Relaxed point defects in TiMoAl6 (P4/mmm)

Each is one defect in a periodic cell, named by the atoms that it adds and removes. Nearby atoms may have rearranged, and its site needn't be the most stable one. Unless it was free, the lattice is the bulk crystal's, which may come from another functional.

One interstitial N atom (Al48Mo8NTi8), relaxed in r2SCAN with the lattice free:
65
Lattice="-7.5939 -7.5939 0 7.5939 0 -8.4518 15.1878 -15.1878 -16.9036" pbc="T T T"
Al 17.11 -18.977 -23.272
Al 18.997 -17.09 -23.272
Al 15.199 -20.815 -23.235
Al 20.836 -15.179 -23.235
Mo 13.277 -20.851 -21.127
Al 9.503 -18.976 -19.011
Al 11.402 -17.077 -19.011
Al 15.199 -17.079 -19.032
Al 13.299 -15.179 -19.032
Al 17.099 -15.179 -19.032
Al 15.199 -13.279 -19.032
Ti 15.199 -15.179 -16.964
Al 9.514 -20.864 -16.939
Ti 7.605 -18.988 -16.903
Ti 11.402 -18.976 -16.925
Al 9.504 -17.077 -16.916
Al 13.29 -17.088 -16.939
Ti 11.415 -15.179 -16.903
Al 13.29 -13.27 -16.939
Al 7.605 -17.09 -14.801
Al 9.517 -15.179 -14.801
Al 7.605 -13.268 -14.801
Al 11.403 -13.268 -14.82
Al 9.516 -11.381 -14.82
Al 13.288 -11.383 -14.82
Al 11.401 -9.496 -14.82
Al 13.288 -7.585 -14.801
Mo 5.693 -17.091 -12.694
Al 3.814 -15.179 -12.666
Al 7.605 -15.179 -12.689
Mo 5.693 -13.267 -12.694
Mo 9.517 -13.267 -12.694
Al 7.605 -11.387 -12.666
Al 11.402 -11.382 -12.695
Mo 5.684 -9.507 -12.675
Mo 9.527 -9.507 -12.675
Mo 9.527 -5.663 -12.675
Al 3.808 -13.281 -10.56
Al 1.909 -11.382 -10.56
Al 5.708 -11.382 -10.56
Al 3.808 -9.483 -10.56
Al 7.605 -9.476 -10.569
Al 5.714 -7.585 -10.569
Al 9.496 -7.585 -10.569
Al 7.605 -5.694 -10.569
Ti 0.011 -15.179 -8.453
Al 1.91 -13.28 -8.465
Ti 0.011 -11.369 -8.451
Ti 3.808 -11.382 -8.473
Al 1.92 -9.494 -8.487
Al 5.707 -9.483 -8.465
Ti 3.796 -7.585 -8.451
Al 5.707 -5.686 -8.465
N 0.011 -7.585 -6.415
Al 3.807 -5.674 -6.369
Al 5.695 -3.787 -6.369
Al 0.011 -9.542 -6.331
Al 1.969 -7.585 -6.331
Al 0.011 -7.585 -4.355
Al -3.791 -7.585 -4.214
Al 0.011 -3.783 -4.214
Al 3.808 -3.788 -4.244
Mo 1.923 -1.903 -4.242
Al -3.785 -5.687 -2.108
Al -1.886 -3.788 -2.108
